Relaxed surfaces of GeVO4 (Cmmm)

Miller indices refer to the conventional cell with roughly a = 6.3 Å, b = 6.3 Å, c = 2.9 Å. A slab's termination, or an adsorbate's site, needn't be the most stable one. Unless it was free, the lattice is the bulk crystal's, which may come from another functional.

A (010) slab (8 Ge, 32 O and 8 V atoms), relaxed in r2SCAN:
48
Lattice="5.8071 0 0 0 6.2772 0 0 0 26.5109" pbc="T T F"
O 0 0 7.331
O 2.904 0 7.331
O 1.452 1.987 8.339
O 4.355 1.987 8.339
O 1.452 4.29 8.339
O 4.355 4.29 8.339
V 1.452 0 8.357
V 4.355 0 8.357
Ge 0 3.139 8.688
Ge 2.904 3.139 8.688
O 0 0 9.76
O 2.904 0 9.76
O 0 3.139 10.462
O 2.904 3.139 10.462
Ge 0 0 11.591
Ge 2.904 0 11.591
O 1.452 1.238 11.664
O 4.355 1.238 11.664
O 1.452 5.039 11.664
O 4.355 5.039 11.664
V 1.452 3.139 11.77
V 4.355 3.139 11.77
O 0 3.139 13.01
O 2.904 3.139 13.01
O 0 0 13.501
O 2.904 0 13.501
V 1.452 0 14.741
V 4.355 0 14.741
O 1.452 1.9 14.847
O 4.355 1.9 14.847
O 1.452 4.377 14.847
O 4.355 4.377 14.847
Ge 0 3.139 14.92
Ge 2.904 3.139 14.92
O 0 0 16.049
O 2.904 0 16.049
O 0 3.139 16.751
O 2.904 3.139 16.751
Ge 0 0 17.823
Ge 2.904 0 17.823
O 1.452 1.152 18.172
O 4.355 1.152 18.172
V 1.452 3.139 18.154
V 4.355 3.139 18.154
O 1.452 5.125 18.172
O 4.355 5.125 18.172
O 0 3.139 19.18
O 2.904 3.139 19.18

A (100) slab (8 Ge, 32 O and 8 V atoms), relaxed in r2SCAN:
48
Lattice="5.8071 0 0 0 6.2803 0 0 0 26.4372" pbc="T T F"
O 1.452 0 7.077
O 4.355 0 7.077
Ge 0 0 8.098
Ge 2.904 0 8.098
O 0 1.933 8.322
O 2.904 1.933 8.322
O 0 4.347 8.322
O 2.904 4.347 8.322
V 1.452 3.14 8.71
V 4.355 3.14 8.71
O 1.452 0 9.612
O 4.355 0 9.612
O 1.452 3.14 10.437
O 4.355 3.14 10.437
V 1.452 0 11.37
V 4.355 0 11.37
O 0 1.276 11.586
O 2.904 1.276 11.586
O 0 5.004 11.586
O 2.904 5.004 11.586
Ge 0 3.14 11.836
Ge 2.904 3.14 11.836
O 1.452 3.14 12.937
O 4.355 3.14 12.937
O 1.452 0 13.5
O 4.355 0 13.5
Ge 0 0 14.602
Ge 2.904 0 14.602
O 0 1.864 14.852
O 2.904 1.864 14.852
O 0 4.416 14.852
O 2.904 4.416 14.852
V 1.452 3.14 15.067
V 4.355 3.14 15.067
O 1.452 0 16
O 4.355 0 16
O 1.452 3.14 16.825
O 4.355 3.14 16.825
V 1.452 0 17.728
V 4.355 0 17.728
O 0 1.207 18.115
O 2.904 1.207 18.115
O 0 5.073 18.115
O 2.904 5.073 18.115
Ge 0 3.14 18.34
Ge 2.904 3.14 18.34
O 1.452 3.14 19.361
O 4.355 3.14 19.361

A (111) slab (10 Ge, 40 O and 10 V atoms), relaxed in r2SCAN:
60
Lattice="5.3049 0 0 -0.0037 8.8795 0 0 0 25.7572" pbc="T T F"
O 1.496 0.85 7.321
O 4.204 1.235 7.283
O 1.494 5.29 7.321
O 4.202 5.675 7.283
V 2.719 1.899 7.995
V 2.717 6.338 7.995
Ge 0.042 0.088 8.16
Ge 0.04 4.528 8.16
O 1.103 3.097 8.688
O 3.803 3.549 8.729
O 1.101 7.536 8.688
O 3.801 7.989 8.729
O 2.613 1.31 9.735
O 2.611 5.75 9.735
O 5.24 0.873 9.795
O 5.238 5.313 9.795
V 1.063 2.275 10.426
Ge 3.703 4.384 10.434
V 1.061 6.715 10.426
Ge 3.702 8.823 10.434
O 4.824 3.103 11.175
O 2.181 3.568 11.182
O 4.822 7.543 11.175
O 2.179 8.008 11.182
O 3.651 0.851 12.132
O 3.649 5.291 12.132
O 1.028 1.344 12.158
O 1.026 5.784 12.158
V 4.778 2.219 12.879
Ge 2.125 4.438 12.879
V 4.776 6.658 12.879
Ge 2.123 8.878 12.879
O 3.223 3.093 13.599
O 0.6 3.586 13.626
O 3.222 7.533 13.599
O 0.598 8.026 13.626
O 2.07 0.869 14.575
O 4.732 1.334 14.582
O 2.068 5.309 14.575
O 4.73 5.773 14.582
Ge 0.548 0.053 15.323
V 3.188 2.162 15.331
Ge 0.546 4.493 15.323
V 3.186 6.601 15.331
O 1.638 3.127 16.022
O 4.316 3.564 15.962
O 1.637 7.567 16.022
O 4.314 8.004 15.962
O 0.448 0.888 17.028
O 0.446 5.328 17.028
O 3.148 1.34 17.069
O 3.146 5.78 17.069
Ge 4.209 4.349 17.597
Ge 4.207 8.789 17.597
V 1.532 2.538 17.762
V 1.53 6.978 17.762
O 2.755 3.587 18.436
O 2.754 8.027 18.436
O 0.047 3.202 18.475
O 0.046 7.642 18.475

A (201) slab (6 Ge, 24 O and 6 V atoms, net moment 0.1 μB), relaxed in r2SCAN with the first 17 atoms held:
36
Lattice="5.3049 0 0 -1.5873 5.0618 0 0 0 27.808" pbc="T T F"
O 1.658 2.679 11.543
O 2.07 0.049 11.773
Ge 3.18 1.56 11.773
O 4.29 3.072 11.773
O 4.703 0.442 12.003
V 0.529 3.508 12.838
O 3.247 1.512 13.674
Ge 4.769 0.393 13.904
O 0.574 1.904 13.904
O 2.072 3.944 13.904
O -0.6 4.337 14.134
V 2.118 2.341 14.97
O 4.836 0.344 15.805
O 2.164 0.737 16.035
O 3.661 2.777 16.035
Ge -0.534 4.288 16.035
O 0.989 3.17 16.265
O -1.477 4.981 7.085
O -0.664 2.367 7.408
O 1.26 4.987 7.408
Ge -0.194 4.039 7.717
V 4.259 0.768 8.198
O 0.532 1.157 9.512
O 0.173 3.769 9.471
O 2.773 4.208 9.512
O 3.115 1.608 9.812
Ge 1.642 2.69 9.761
V -1.112 4.712 10.707
V 3.602 1.25 17.198
Ge 1.128 3.068 18.042
O -0.41 4.197 17.972
O -0.063 1.703 18.354
O 2.554 2.02 18.39
O 2.073 4.612 18.354
V -1.568 5.048 19.103
O -1.453 4.963 20.671

A (241) slab (10 Ge, 40 O and 10 V atoms), relaxed in r2SCAN with the first 21 atoms held:
60
Lattice="5.3049 0 0 -0.5354 8.5345 0 0 0 27.0921" pbc="T T F"
O -0.471 8.123 11.345
O 2.069 4.081 11.454
V 0.525 2.996 11.841
O 4.286 1.912 12.227
O 0.985 6.404 12.336
Ge 1.052 8.301 12.473
O 1.654 1.664 12.609
O 3.658 6.156 12.718
V 2.114 5.072 13.105
O 0.571 3.987 13.491
O 2.575 8.479 13.601
Ge 3.177 1.842 13.737
O 3.243 3.739 13.873
O -0.058 8.232 13.982
V 3.703 7.147 14.369
O 2.16 6.062 14.756
O 4.699 2.02 14.865
Ge 4.766 3.917 15.001
O 4.832 5.815 15.137
O 2.067 1.772 15.247
V 0.523 0.688 15.633
O -0.295 6.975 7.003
O 0.369 1.773 7.332
Ge 0.236 0.025 7.715
O 2.138 6.404 7.762
V 0.355 5.502 8.026
O 4.384 4.476 8.402
O 1.771 0.295 8.58
O 1.72 3.977 8.645
Ge 1.497 2.166 8.766
O 3.74 8.466 8.946
V 2.229 7.276 9.173
O 3.142 2.301 9.685
O 0.537 6.344 9.677
Ge 3.174 4.166 9.892
O 0.433 2.02 10.193
O 3.254 6.004 10.156
V 4.202 0.885 10.641
O 2.173 8.376 10.968
O 4.713 4.305 11.059
Ge 4.771 6.203 11.216
O 1.021 4.105 16.087
O 3.735 8.165 16.065
Ge 1.093 5.991 16.278
O 1.074 7.886 16.432
O 3.763 3.771 16.586
V 2.147 2.88 16.849
O 0.577 1.722 17.252
O 2.606 6.176 17.397
Ge 2.557 8.003 17.597
O 3.056 1.373 17.698
O -0.04 5.826 17.738
Ge 4.631 1.705 18.471
O 2.226 3.838 18.488
V 3.722 4.679 18.452
O 4.048 8.443 18.825
O 1.483 7.751 19.136
V -0.084 6.996 19.152
O 4.631 3.168 19.335
O 4.181 5.815 19.904

A (041) slab (16 Ge, 64 O and 16 V atoms), relaxed in r2SCAN with the first 36 atoms held:
96
Lattice="6.2772 0 0 0 13.2035 0 0 0 25.3406" pbc="T T F"
O 1.231 6.385 10.733
V 3.139 6.385 10.733
O 5.046 6.385 10.733
V 0 12.987 10.733
O 1.908 12.987 10.733
O 4.369 12.987 10.733
O 3.139 4.506 11.155
O 0 11.108 11.155
Ge 3.139 1.06 11.423
Ge 0 7.662 11.423
O 0 4.216 11.691
O 3.139 10.818 11.691
V 0 2.337 12.114
O 1.908 2.337 12.114
O 4.369 2.337 12.114
O 1.231 8.939 12.114
V 3.139 8.939 12.114
O 5.046 8.939 12.114
O 0 0.459 12.536
O 3.139 7.06 12.536
Ge 3.139 3.614 12.804
Ge 0 10.216 12.804
O 3.139 0.169 13.073
O 0 6.77 13.073
V 0 4.891 13.495
O 1.908 4.891 13.495
O 4.369 4.891 13.495
O 1.231 11.493 13.495
V 3.139 11.493 13.495
O 5.046 11.493 13.495
O 0 3.013 13.917
O 3.139 9.614 13.917
Ge 3.139 6.168 14.185
Ge 0 12.77 14.185
O 3.139 2.723 14.454
O 0 9.324 14.454
Ge 0 0.135 7.231
Ge 3.139 6.737 7.231
O 3.139 3.256 7.627
O 0 9.858 7.627
O 1.2 1.549 7.802
O 5.077 1.549 7.802
O 1.938 8.15 7.802
O 4.339 8.15 7.802
V 3.139 1.324 8.091
V 0 7.926 8.091
O 0 6.269 8.403
O 3.139 12.87 8.403
Ge 0 2.571 8.794
Ge 3.139 9.173 8.794
O 3.139 5.822 8.895
O 0 12.424 8.895
O 1.175 3.931 9.236
V 3.139 3.915 9.174
O 5.103 3.931 9.236
V 0 10.517 9.174
O 1.964 10.532 9.236
O 4.313 10.532 9.236
O 3.139 1.981 9.802
O 0 8.583 9.802
Ge 0 5.141 10.025
Ge 3.139 11.743 10.025
O 0 1.66 10.319
O 3.139 8.262 10.319
V 3.139 0.902 14.822
V 0 7.503 14.822
O 1.228 0.838 14.862
O 5.049 0.838 14.862
O 1.91 7.44 14.862
O 4.367 7.44 14.862
O 0 5.59 15.301
O 3.139 12.191 15.301
Ge 0 2.114 15.593
Ge 3.139 8.716 15.593
O 3.139 5.231 15.829
O 0 11.833 15.829
O 1.192 3.318 16.35
O 5.085 3.318 16.35
O 1.947 9.92 16.35
O 4.33 9.92 16.35
V 3.139 3.127 16.533
V 0 9.729 16.533
O 3.139 1.46 16.685
O 0 8.061 16.685
Ge 0 4.774 16.909
Ge 3.139 11.375 16.909
O 0 0.913 17.143
O 3.139 7.515 17.143
V 3.139 5.863 17.445
V 0 12.465 17.445
O 1.374 5.564 17.794
O 4.903 5.564 17.794
O 1.765 12.166 17.794
O 4.512 12.166 17.794
O 3.139 3.792 18.015
O 0 10.393 18.015

A (131) slab (14 Ge, 56 O and 14 V atoms), relaxed in r2SCAN:
84
Lattice="5.3049 0 0 1.0557 13.1635 0 0 0 25.3915" pbc="T T F"
O 3.343 5.169 7.047
O 1.218 11.751 7.047
O 0.499 4.42 7.724
O 3.679 11.001 7.723
V 4.03 3.557 7.774
V 1.905 10.138 7.774
O 2.783 2.437 7.937
O 5.963 9.018 7.937
Ge 0.108 0.007 8.058
O 5.445 1.807 8.052
Ge 3.289 6.588 8.058
O 3.321 8.388 8.052
O 1.687 0.092 8.868
O 4.867 6.673 8.868
V 0.581 5.036 9.288
O 2.093 6.219 9.277
V 3.761 11.617 9.288
O 5.274 12.801 9.277
Ge 1.618 1.865 9.399
Ge 4.798 8.447 9.399
O 4.214 4.024 9.561
O 2.09 10.606 9.56
O 1.647 3.602 9.984
O 4.827 10.184 9.984
O 3.142 1.774 10.533
O 1.017 8.356 10.533
O 0.484 1.425 10.866
O 3.664 8.006 10.866
V 4.209 0.303 11.106
Ge 3.182 3.597 11.063
V 2.084 6.884 11.106
Ge 1.057 10.179 11.063
O 0.555 5.754 11.213
O 3.736 12.335 11.213
O 3.232 5.421 11.578
O 1.107 12.003 11.578
O 4.717 3.545 12.171
O 2.593 10.127 12.171
O 2.094 3.204 12.531
O 5.274 9.786 12.53
V 0.525 2.091 12.696
Ge 4.768 5.382 12.696
V 3.705 8.673 12.696
Ge 2.643 11.963 12.696
O 4.261 0.978 12.861
O 2.137 7.56 12.861
O 1.638 0.637 13.221
O 4.818 7.218 13.221
O 0.999 5.342 13.814
O 4.179 11.924 13.814
O 3.675 5.01 14.179
O 1.55 11.592 14.179
Ge 3.173 0.585 14.329
V 2.146 3.879 14.285
Ge 1.049 7.166 14.329
V 5.326 10.461 14.285
O 0.566 2.757 14.526
O 3.746 9.339 14.526
O 3.213 2.408 14.858
O 1.088 8.989 14.858
O 4.708 0.58 15.407
O 2.584 7.161 15.408
O 2.141 0.157 15.831
O 5.321 6.739 15.831
Ge 4.737 2.317 15.993
Ge 2.612 8.898 15.993
O 2.137 4.544 16.115
V 3.649 5.728 16.104
O 5.317 11.126 16.115
V 1.525 12.309 16.104
O 4.668 4.09 16.523
O 2.543 10.672 16.523
O 0.91 2.375 17.34
Ge 0.942 4.175 17.334
O 4.09 8.957 17.34
Ge 4.122 10.757 17.334
O 3.572 1.745 17.455
O 1.447 8.327 17.455
V 2.325 0.625 17.618
V 5.506 7.207 17.618
O 3.732 6.344 17.668
O 1.607 12.926 17.668
O 0.888 5.594 18.345
O 4.068 12.176 18.345

A (311) slab (14 Ge, 56 O and 14 V atoms), relaxed in r2SCAN:
84
Lattice="5.3049 0 0 -1.0482 13.1671 0 0 0 27.3808" pbc="T T F"
O 0.08 6.375 7.427
O 2.209 12.958 7.426
O 5.118 1.766 8.062
O 1.942 8.349 8.062
V 4.256 0.124 8.6
V 1.079 6.707 8.6
O 3.79 4.112 8.909
O 0.614 10.695 8.909
Ge -0.02 3.215 8.982
Ge 2.109 9.798 8.982
O 1.191 4.495 9.074
O 3.32 11.078 9.074
O 2.691 6.418 9.868
O -0.486 13.001 9.867
O 3.128 0.15 10.225
V 2.737 4.539 10.23
O -0.049 6.734 10.225
V -0.439 11.123 10.23
Ge 1.594 1.149 10.6
O 0.177 2.368 10.59
Ge 3.722 7.733 10.6
O 2.305 8.952 10.591
O 2.717 2.622 10.817
O -0.46 9.205 10.818
O 4.231 4.563 11.526
O 1.054 11.147 11.527
O 1.569 4.841 11.89
O 3.697 11.425 11.89
Ge 0.108 5.958 11.955
Ge 2.236 12.542 11.956
V 4.186 2.734 12.102
V 1.009 9.317 12.102
O 1.73 0.504 12.271
O 3.858 7.087 12.271
O 4.337 0.839 12.488
O 1.161 7.423 12.488
O 0.478 2.766 13.194
O 2.606 9.35 13.194
O 3.102 3.048 13.553
O -0.075 9.632 13.553
V 0.529 0.904 13.69
Ge 1.593 4.196 13.691
V 2.657 7.487 13.69
Ge 3.721 10.779 13.69
O 0.084 5.343 13.828
O 2.212 11.927 13.828
O 2.708 5.625 14.187
O -0.468 12.208 14.186
O 2.025 0.968 14.892
O 4.153 7.552 14.893
O 4.633 1.303 15.11
O 1.456 7.887 15.11
V 4.305 5.657 15.278
V 1.128 12.241 15.278
Ge 3.079 2.433 15.425
Ge -0.098 9.017 15.425
O 1.617 3.55 15.49
O 3.745 10.134 15.49
O 4.26 3.828 15.854
O 1.083 10.412 15.855
O 0.469 5.769 16.563
O 2.598 12.353 16.564
Ge 4.769 0.658 16.781
O 3.009 6.023 16.79
Ge 1.592 7.242 16.78
O -0.167 12.606 16.79
O 3.234 1.657 17.156
V 0.449 3.852 17.151
O 0.058 8.241 17.156
V 2.577 10.436 17.151
O 0.495 1.973 17.513
O 2.624 8.557 17.513
O 1.994 3.896 18.307
O 4.123 10.48 18.307
Ge 3.205 5.176 18.398
Ge 0.029 11.759 18.398
O 4.701 4.28 18.471
O 1.524 10.863 18.472
V 2.107 1.684 18.781
V 4.235 8.268 18.781
O 1.244 0.041 19.319
O 3.372 6.625 19.319
O 3.105 2.017 19.954
O -0.07 8.6 19.954

A (110) slab (6 Ge, 24 O and 6 V atoms), relaxed in r2SCAN with the first 16 atoms held:
36
Lattice="5.3049 0 0 -2.1265 4.86 0 0 0 27.4242" pbc="T T F"
O 2.695 1.707 11.265
O -1.02 4.137 11.265
O 0.063 1.694 11.72
O 1.652 4.124 11.72
Ge 5.301 0.002 12.59
Ge 1.585 2.432 12.59
O 1.519 0.741 13.461
O 3.108 3.171 13.461
O 4.191 0.728 13.916
O 0.476 3.158 13.916
V 2.648 0.003 14.81
V 4.237 2.433 14.81
O 2.693 1.708 15.705
O -1.022 4.138 15.705
O 0.061 1.695 16.159
O 1.65 4.125 16.159
O 0.312 1.53 7.153
O 1.902 3.96 7.153
Ge 5.214 0.06 8.139
Ge 1.498 2.49 8.139
O 1.629 0.669 8.948
O 3.218 3.099 8.948
O 4.227 0.705 9.5
O 0.512 3.135 9.5
V 2.636 0.011 10.367
V 4.226 2.441 10.367
Ge 5.299 0.004 17.006
Ge 1.583 2.434 17.006
O 1.57 0.708 17.861
O 3.159 3.138 17.861
O 4.353 0.623 18.449
O 0.637 3.053 18.449
V 2.603 0.032 19.191
V 4.192 2.462 19.191
O 3.03 1.487 20.168
O -0.685 3.917 20.168

A (331) slab (16 Ge, 64 O and 16 V atoms), relaxed in r2SCAN:
96
Lattice="8.8795 0 0 0.0022 9.7768 0 0 0 24.0649" pbc="T T F"
O 1.679 0.729 7.089
O 6.119 0.729 7.089
O 0.645 5.587 7.208
O 5.085 5.588 7.208
O 3.287 3.631 7.326
O 7.727 3.631 7.326
O 3.476 8.487 7.308
O 7.916 8.486 7.308
V 2.257 2.276 7.655
V 6.696 2.276 7.655
Ge 4.429 7.102 7.794
Ge 8.868 7.102 7.794
V 2.433 9.412 8.476
V 6.873 9.412 8.476
Ge 4.363 4.523 8.586
Ge 8.802 4.523 8.586
O 0.908 2.925 8.698
O 5.348 2.925 8.698
O 1.305 7.836 8.687
O 5.745 7.836 8.687
O 3.265 1.297 8.843
O 7.704 1.297 8.843
O 3.384 6.132 8.88
O 7.824 6.132 8.879
O 0.95 0.352 9.913
O 5.389 0.352 9.913
O 1.235 5.196 9.907
O 5.675 5.196 9.907
Ge 0.058 1.993 10.12
Ge 4.498 1.993 10.12
O 3.498 3.65 10.087
O 7.938 3.65 10.087
O 3.185 8.529 10.093
O 7.624 8.529 10.093
V 2.165 6.87 10.177
V 6.605 6.87 10.177
O 1.295 2.649 11.317
O 5.734 2.649 11.317
V 2.196 4.331 11.313
V 6.636 4.331 11.313
O 0.887 7.506 11.323
O 5.327 7.506 11.323
Ge 0.042 9.21 11.259
Ge 4.481 9.21 11.259
O 3.557 1.082 11.466
O 7.997 1.081 11.466
O 3.131 6.007 11.535
O 7.57 6.007 11.535
O 1.316 0.041 12.53
O 5.755 0.041 12.53
O 0.89 4.967 12.599
O 5.329 4.967 12.599
O 3.152 3.399 12.748
O 7.591 3.399 12.748
O 3.561 8.319 12.742
O 8.001 8.319 12.742
V 2.251 1.718 12.752
V 6.69 1.718 12.752
Ge 4.407 6.615 12.806
Ge 8.847 6.615 12.806
Ge 4.389 4.055 13.945
Ge 8.828 4.055 13.945
V 2.284 8.955 13.887
V 6.723 8.955 13.887
O 0.948 2.399 13.978
O 5.388 2.399 13.978
O 1.264 7.297 13.972
O 5.704 7.297 13.972
O 3.212 0.853 14.158
O 7.651 0.853 14.158
O 3.497 5.697 14.152
O 7.937 5.697 14.152
O 1.182 4.752 15.222
O 5.622 4.752 15.222
O 1.065 9.693 15.185
O 5.504 9.693 15.185
O 3.538 3.123 15.367
O 7.978 3.123 15.367
O 3.143 7.989 15.378
O 7.583 7.989 15.378
Ge 0.084 1.526 15.479
Ge 4.524 1.526 15.479
V 2.015 6.413 15.589
V 6.455 6.413 15.589
Ge 0.02 8.723 16.271
Ge 4.46 8.723 16.271
V 2.19 3.773 16.41
V 6.63 3.773 16.41
O 1.159 2.417 16.739
O 5.599 2.417 16.739
O 0.972 7.339 16.757
O 5.412 7.339 16.757
O 3.801 0.461 16.857
O 8.241 0.461 16.857
O 2.767 5.319 16.976
O 7.207 5.319 16.976

A (130) slab (12 Ge, 48 O and 12 V atoms, net moment 0.8 μB), relaxed in r2SCAN with the first 32 atoms held:
72
Lattice="5.8071 0 0 -2.9035 9.9256 0 0 0 27.0721" pbc="T T F"
O 1.452 3.154 11.252
O 4.355 3.154 11.252
O 0 8.535 11.434
O 2.904 8.535 11.434
Ge 0 1.987 11.641
Ge 2.904 1.987 11.641
O 0 5.365 11.848
O 2.904 5.365 11.848
O 1.452 0.819 12.031
O 4.355 0.819 12.031
V -1.452 8.935 12.634
V 1.452 8.935 12.634
O -1.452 7.125 13.238
O 1.452 7.125 13.238
O 0 2.58 13.42
O 2.904 2.58 13.42
Ge 0 5.958 13.627
Ge 2.904 5.958 13.627
O 0 9.335 13.834
O 2.904 9.335 13.834
O 1.452 4.79 14.016
O 4.355 4.79 14.016
V 1.452 2.98 14.62
V 4.355 2.98 14.62
O 1.452 1.171 15.224
O 4.355 1.171 15.224
O 0 6.551 15.406
O 2.904 6.551 15.406
Ge 0 0.003 15.613
Ge 2.904 0.003 15.613
O 0 3.381 15.82
O 2.904 3.381 15.82
O 4.355 4.929 6.978
O 1.452 5.004 7
O 0.08 0.579 7.48
O 2.824 0.579 7.48
Ge 0.016 4.119 7.679
Ge 2.887 4.119 7.679
O 4.355 2.726 7.889
O 1.452 2.792 7.884
V 1.452 0.962 8.342
V 4.355 1.109 8.689
O -1.452 8.984 9.101
O 1.452 8.997 9.075
O -0.009 4.562 9.412
O 2.912 4.562 9.412
Ge 0.002 7.989 9.744
Ge 2.901 7.989 9.744
O -0.005 1.364 9.848
O 2.909 1.364 9.848
O -1.452 6.766 9.862
O 1.452 6.769 9.855
V 1.452 4.925 10.66
V 4.355 4.927 10.663
O -1.452 8.82 16.004
O 1.452 8.808 15.983
V -1.452 7.039 16.702
V 1.452 7.036 16.686
O -0.029 0.611 17.393
O 2.932 0.611 17.393
Ge 0.009 3.944 17.501
Ge 2.895 3.944 17.501
O -1.452 5.104 17.489
O 1.452 5.117 17.467
O 0 7.357 17.692
O 2.903 7.357 17.692
O 1.452 2.91 18.245
O 4.355 2.889 18.225
V 4.355 1.046 18.582
V 1.452 1.03 18.784
O -0.005 1.011 19.756
O 2.909 1.011 19.756

A (221) slab (12 Ge, 48 O and 12 V atoms), relaxed in r2SCAN with the first 28 atoms held:
72
Lattice="8.5536 0 0 3.9424 7.5883 0 0 0 24.6208" pbc="T T F"
O 5.597 2.378 10.287
O 3.291 6.172 10.287
O 3.235 3.512 10.807
O 9.483 7.306 10.807
V 9.874 3.396 10.978
V 7.568 7.19 10.978
O 7.959 3.279 11.149
O 5.653 7.074 11.149
O 7.902 0.62 11.67
O 5.597 4.414 11.67
Ge 4.611 2.797 11.86
Ge 10.859 6.591 11.86
O 3.626 1.18 12.05
O 9.874 4.974 12.05
O 1.263 2.314 12.571
O 7.511 6.108 12.571
V 7.902 2.198 12.742
V 5.597 5.992 12.742
O 5.988 2.082 12.913
O 3.682 5.876 12.913
O 3.626 3.216 13.433
O 9.874 7.01 13.433
Ge 2.64 1.599 13.624
Ge 8.888 5.393 13.624
O 7.902 3.776 13.814
O 5.597 7.57 13.814
O 7.846 1.116 14.334
O 5.54 4.911 14.334
O 9.482 1.813 7.191
O 7.176 5.607 7.191
O 6.11 1.684 7.306
O 3.804 5.478 7.306
V 7.726 2.003 7.675
V 5.42 5.797 7.675
O 3.18 2.976 8.141
O 9.428 6.771 8.141
Ge 2.211 1.48 8.457
Ge 8.459 5.274 8.457
O 7.628 3.569 8.615
O 5.322 7.363 8.615
V 5.643 0.637 9.059
O 7.544 0.839 9.09
V 3.338 4.431 9.059
O 5.238 4.633 9.09
O 3.671 0.696 9.286
O 9.919 4.49 9.286
O 1.255 1.815 9.959
O 7.503 5.61 9.959
Ge 0.324 0.12 10.156
Ge 6.572 3.914 10.156
V 5.972 0.979 14.442
V 3.666 4.773 14.442
O 4.038 0.944 14.685
O 10.286 4.738 14.685
O 1.665 2.049 15.218
O 7.913 5.843 15.218
Ge 0.72 0.487 15.466
O 6.074 2.555 15.47
Ge 6.968 4.281 15.466
O 3.769 6.349 15.47
O 3.543 3.7 16.06
O 9.791 7.494 16.06
V 3.882 0.071 16.324
V 10.13 3.865 16.324
O 8.485 3.608 16.452
O 6.179 7.402 16.452
Ge 4.963 2.982 16.809
Ge 11.211 6.776 16.809
O 8.313 0.582 17.083
O 6.008 4.377 17.083
O 4.337 1.507 17.492
O 10.585 5.301 17.492
